Relaxed structures from a DFT study of one Cd atom on free-standing monolayer h-BN with a divacancy

They can include metastable forms and reference structures, such as a clean host or a free molecule. Learned potentials proposed many of the starting structures, and made any amorphous part.

A slab (35 B, 1 Cd and 35 N atoms), relaxed in r2SCAN+rVV10:
71
Lattice="14.9964 0 0 -7.4982 12.9873 0 0 0 14" pbc="T T F"
N 4.376 6.13 6.445
B 3.12 6.855 6.437
N 3.105 8.29 6.441
B 4.39 4.697 6.535
N 1.871 6.151 6.478
B 5.626 6.835 6.504
B 0.613 6.867 6.53
N 0.604 8.308 6.508
B 1.857 9.022 6.5
N 3.141 3.995 6.623
N 5.639 3.967 6.585
B 1.886 4.724 6.616
B 6.893 4.678 6.601
N 6.882 6.119 6.562
N -0.634 6.154 6.634
B 8.13 6.83 6.648
N 5.61 8.27 6.559
B -0.643 9.029 6.599
B 4.351 8.992 6.553
N -0.649 10.471 6.642
N 1.85 10.46 6.588
B 0.609 11.186 6.642
B 6.879 0.364 6.722
N 6.889 1.804 6.707
B 5.647 2.531 6.677
B 8.15 2.517 6.74
N 8.14 3.958 6.691
B 9.394 4.67 6.739
N -3.126 6.137 6.728
N 9.381 6.118 6.696
B 10.623 6.846 6.721
B -1.885 6.866 6.67
N -1.894 8.313 6.654
N 8.119 8.275 6.721
B -3.14 9.027 6.741
B 6.851 8.961 6.741
N 4.327 10.41 6.716
B -1.89 11.193 6.74
B 3.099 11.172 6.726
N 0.619 12.626 6.706
B 4.391 0.382 6.847
B 9.376 0.352 6.802
N 4.391 1.819 6.768
N 9.394 1.795 6.838
B 3.163 2.575 6.804
N 0.648 4.036 6.79
N 10.64 3.954 6.846
B -0.627 4.718 6.783
B 11.882 4.69 6.827
N -4.383 8.295 6.752
B 9.363 8.993 6.817
N -3.153 10.478 6.807
N -1.878 12.635 6.762
B 10.662 2.501 6.939
N -1.867 3.993 6.919
N 3.107 12.608 6.876
N -5.644 10.446 6.989
N 6.825 10.379 6.992
B 5.53 11.109 7.047
B -4.391 11.193 6.953
N -4.371 12.651 7.013
N 11.904 1.783 7.136
N 1.923 1.887 7.056
B 0.642 2.643 7.11
B 8.074 11.03 7.142
B 11.869 0.311 7.156
B 1.983 0.477 7.179
B 13.161 2.55 7.184
N -0.556 1.998 7.435
N 5.487 12.463 7.395
Cd 14.924 0.035 7.563

A slab (35 B, 1 Cd and 35 N atoms), relaxed in r2SCAN+rVV10:
71
Lattice="14.9964 0 0 -7.4982 12.9873 0 0 0 14" pbc="T T F"
N 4.376 6.131 6.439
B 3.12 6.856 6.436
B 4.39 4.696 6.506
N 1.87 6.152 6.454
B 5.625 6.836 6.518
B 0.612 6.867 6.512
N 0.603 8.309 6.514
N 3.105 8.291 6.468
B 1.856 9.022 6.524
B 5.646 2.53 6.647
N 3.14 3.994 6.576
N 5.638 3.967 6.554
B 1.885 4.723 6.571
B 6.892 4.678 6.582
N 6.881 6.12 6.564
N -0.636 6.155 6.602
N 5.608 8.269 6.603
B -0.644 9.029 6.607
B 4.349 8.991 6.599
N 1.849 10.459 6.62
B 6.879 0.364 6.716
N 4.391 1.818 6.737
N 6.889 1.804 6.685
B 8.15 2.516 6.717
N 0.646 4.035 6.735
N 8.139 3.958 6.667
B -0.629 4.717 6.738
B 9.393 4.67 6.718
N -3.127 6.138 6.707
N 9.379 6.118 6.69
B 8.129 6.831 6.66
B 10.621 6.847 6.718
B -1.886 6.866 6.652
N -1.896 8.313 6.655
N -0.65 10.47 6.659
B 0.608 11.186 6.662
N 0.619 12.625 6.715
B 4.39 0.382 6.837
B 9.376 0.351 6.807
N 9.393 1.795 6.823
B 3.162 2.574 6.761
N 10.639 3.954 6.819
B 11.881 4.691 6.796
N -4.385 8.296 6.768
N 8.117 8.274 6.758
B -3.142 9.027 6.754
B 6.849 8.96 6.791
B 9.361 8.993 6.85
N 4.325 10.408 6.771
N -3.153 10.478 6.827
B -1.891 11.193 6.753
B 3.098 11.171 6.765
N -1.879 12.635 6.763
B 10.662 2.502 6.918
N -1.868 3.992 6.878
N 3.106 12.608 6.899
N 1.922 1.887 7.013
N -5.645 10.446 7.026
N 6.823 10.377 7.048
B -4.392 11.193 6.973
N -4.371 12.652 7.015
N 11.904 1.785 7.121
B 0.641 2.643 7.059
B 13.161 2.551 7.15
B 5.528 11.109 7.097
B 11.868 0.313 7.168
B 1.982 0.48 7.164
B 8.073 11.029 7.184
N -0.556 2 7.391
N 5.486 12.468 7.425
Cd 14.926 0.042 7.564

A slab (35 B and 35 N atoms), relaxed in r2SCAN+rVV10:
70
Lattice="14.9964 0 0 -7.4982 12.9873 0 0 0 14" pbc="T T F"
B 1.981 0.379 0.005
B 4.401 0.362 0.007
B 6.881 0.363 0.006
B 9.372 0.368 0.003
B 11.883 0.383 0.002
N -0.672 1.82 0.001
N 1.842 1.753 0.003
N 4.362 1.794 0.005
N 6.861 1.806 0.004
N 9.352 1.812 0.002
N 11.835 1.825 0
B 0.545 2.476 0.002
B 3.11 2.513 0.003
B 5.618 2.528 0.004
B 8.114 2.53 0.003
B 10.607 2.534 0.001
B 13.107 2.504 0
N 0.611 3.947 0.001
N 3.11 3.95 0.002
N -1.89 3.973 0
N 5.612 3.969 0.003
N 8.108 3.976 0.003
N 10.604 3.981 0.001
B -0.638 4.674 0.001
B 1.851 4.673 0.002
B 4.361 4.687 0.003
B 6.864 4.695 0.003
B 9.363 4.694 0.002
B 11.865 4.686 0.001
N -3.128 6.135 0.003
N -0.626 6.127 0.002
N 1.871 6.124 0.002
N 4.37 6.134 0.003
N 6.866 6.142 0.004
N 9.364 6.142 0.004
B -1.872 6.843 0.003
B 0.622 6.847 0.003
B 10.624 6.845 0.004
B 3.119 6.857 0.003
B 5.619 6.866 0.004
B 8.118 6.857 0.005
N -4.367 8.294 0.007
N -1.868 8.291 0.006
N 0.63 8.294 0.004
N 3.13 8.304 0.003
N 5.632 8.318 0.004
N 8.125 8.311 0.006
B -3.109 9.003 0.007
B -0.615 9.013 0.006
B 1.879 9.024 0.004
B 4.376 9.047 0.003
B 6.877 9.037 0.005
B 9.385 8.994 0.007
N -5.592 10.46 0.008
N -3.106 10.451 0.008
N -0.617 10.458 0.007
N 1.879 10.465 0.004
N 4.385 10.483 0.003
N 6.9 10.515 0.005
B 8.16 11.082 0.006
B -4.333 11.159 0.008
B -1.853 11.177 0.008
B 0.635 11.186 0.005
B 3.131 11.202 0.003
B 5.626 11.276 0.003
N -4.357 12.599 0.007
N -1.869 12.621 0.007
N 0.621 12.628 0.005
N 3.112 12.637 0.002
N 5.586 12.658 0.002
